Relaxed crystal structures

Rb2VCl4F (P4/mmm), relaxed in r2SCAN+U:
{"group": "P4/mmm", "cell": {"a": 7.543, "c": 3.984}, "sites": [["Rb", "2e", 0, 0.5, 0.5], ["V", "1a", 0, 0, 0], ["Cl", "4j", 0.2243, 0.2243, 0], ["F", "1b", 0, 0, 0.5]]}

Rb2VOCl4 (P4mm), relaxed in r2SCAN+U:
{"group": "P4mm", "cell": {"a": 7.415, "c": 4.128}, "sites": [["Rb", "2c", 0.5, 0, 0.5], ["V", "1a", 0, 0, 0.0894], ["Cl", "4d", 0.2245, 0.2245, -0.0033], ["O", "1a", 0, 0, 0.4769]]}

VClF2 (Cc), relaxed in r2SCAN+U:
{"group": "Cc", "cell": {"a": 9.075, "b": 5.693, "c": 5.834, "beta": 125.18}, "sites": [["V", "4a", 0, 0.2204, 0], ["F", "4a", 0.2469, 0.3389, 0.2258], ["F", "4a", 0.0449, 0.953, 0.2341], ["Cl", "4a", 0.9262, 0.4014, 0.2845]]}

V2OCl2 (Fddd), relaxed in r2SCAN+U:
{"group": "Fddd", "origin": 2, "cell": {"a": 5.911, "b": 11.029, "c": 10.461}, "sites": [["V", "16c", 0, 0, 0], ["O", "8a", 0.125, 0.125, 0.125], ["Cl", "16g", 0.125, 0.125, 0.4434]]}

VOClF (Cc), relaxed in r2SCAN+U:
{"group": "Cc", "cell": {"a": 9.039, "b": 5.789, "c": 5.721, "beta": 125.07}, "sites": [["V", "4a", 0.038, 0.2288, 0.035], ["O", "4a", 0.2469, 0.3067, 0.2299], ["F", "4a", 0.0389, 0.9521, 0.2364], ["Cl", "4a", 0.9422, 0.3997, 0.2963]]}

VO2Cl (Ima2), relaxed in r2SCAN+U:
{"group": "Ima2", "cell": {"a": 6.395, "b": 7.412, "c": 5.243}, "sites": [["V", "4b", 0.25, 0.0748, 0], ["O", "4a", 0, 0, 0.1064], ["O", "4b", 0.25, 0.2385, 0.339], ["Cl", "4b", 0.25, 0.6048, 0.1654]]}

VOClF (Ima2), relaxed in r2SCAN+U:
{"group": "Ima2", "cell": {"a": 6.758, "b": 7.435, "c": 5.368}, "sites": [["V", "4b", 0.25, 0.0945, 0], ["F", "4a", 0, 0, 0.1107], ["O", "4b", 0.25, 0.2258, 0.328], ["Cl", "4b", 0.25, 0.6144, 0.1993]]}

VClF2 (Ima2), relaxed in r2SCAN+U:
{"group": "Ima2", "cell": {"a": 5.149, "b": 9.547, "c": 5.158}, "sites": [["V", "4b", 0.25, 0.0997, 0], ["F", "4a", 0, 0, 0.2088], ["F", "4b", 0.25, 0.2319, 0.31], ["Cl", "4b", 0.25, 0.608, 0.2569]]}

ScVCl2F4 (P1), relaxed in r2SCAN+U:
{"group": "P1", "cell": {"a": 5.442, "b": 5.392, "c": 6.005, "alpha": 119.34, "beta": 118.96, "gamma": 64.13}, "sites": [["V", "1a", 0.7796, 0.2204, 0], ["Sc", "1a", 0.2155, 0.8075, 0.4992], ["F", "1a", 0.9171, 0.5734, 0.2278], ["F", "1a", 0.6105, 0.8915, 0.7378], ["F", "1a", 0.1052, -0.0138, 0.2286], ["F", "1a", 0.9937, 0.095, 0.7535], ["Cl", "1a", 0.5428, 0.3117, 0.2792], ["Cl", "1a", 0.3358, 0.5026, 0.773]]}

ScGaCl2F4 (P1), no spin, relaxed in r2SCAN+U:
{"group": "P1", "cell": {"a": 5.409, "b": 5.507, "c": 6.337, "alpha": 123.22, "beta": 121.62, "gamma": 73.3}, "sites": [["Ga", "1a", 0.7796, 0.2204, 0], ["Sc", "1a", 0.0995, 0.999, 0.4892], ["F", "1a", 0.9987, 0.5771, 0.26], ["F", "1a", 0.5151, 0.8983, 0.6922], ["F", "1a", 0.0791, -0.0073, 0.1581], ["F", "1a", 0.9584, 0.103, 0.7655], ["Cl", "1a", 0.644, 0.2794, 0.3157], ["Cl", "1a", 0.3884, 0.4743, 0.8118]]}

VClF2 (Cc), relaxed in r2SCAN+U:
{"group": "Ia", "cell": {"a": 5.725, "b": 8.677, "c": 5.555, "beta": 109.38}, "sites": [["V", "4a", 0, 0.0936, 0], ["F", "4a", 0.3446, 0.0417, 0.1828], ["F", "4a", 0.0398, 0.2605, 0.7968], ["Cl", "4a", 0.0652, 0.8904, 0.7463]]}

TiVCl2F4 (P1), relaxed in r2SCAN+U:
{"group": "P1", "cell": {"a": 5.383, "b": 5.403, "c": 5.928, "alpha": 118.79, "beta": 119.48, "gamma": 63.95}, "sites": [["V", "1a", 0.7796, 0.2204, 0], ["Ti", "1a", 0.2129, 0.7924, 0.4983], ["F", "1a", 0.9092, 0.5749, 0.2133], ["F", "1a", 0.594, 0.9086, 0.7357], ["F", "1a", 0.0995, 0.9841, 0.2279], ["F", "1a", 1.0055, 0.0819, 0.7402], ["Cl", "1a", 0.5365, 0.3288, 0.2894], ["Cl", "1a", 0.3242, 0.5075, 0.7699]]}

ScVCl2F4 (P1), relaxed in r2SCANh:
{"group": "P1", "cell": {"a": 5.436, "b": 5.388, "c": 5.993, "alpha": 119.36, "beta": 119.02, "gamma": 64.17}, "sites": [["V", "1a", 0.7796, 0.2204, 0], ["Sc", "1a", 0.2148, 0.8079, 0.4991], ["F", "1a", 0.9184, 0.5713, 0.227], ["F", "1a", 0.6089, 0.8938, 0.7385], ["F", "1a", 0.1032, -0.0135, 0.228], ["F", "1a", 0.993, 0.0935, 0.7535], ["Cl", "1a", 0.5435, 0.3136, 0.2799], ["Cl", "1a", 0.337, 0.5028, 0.7739]]}
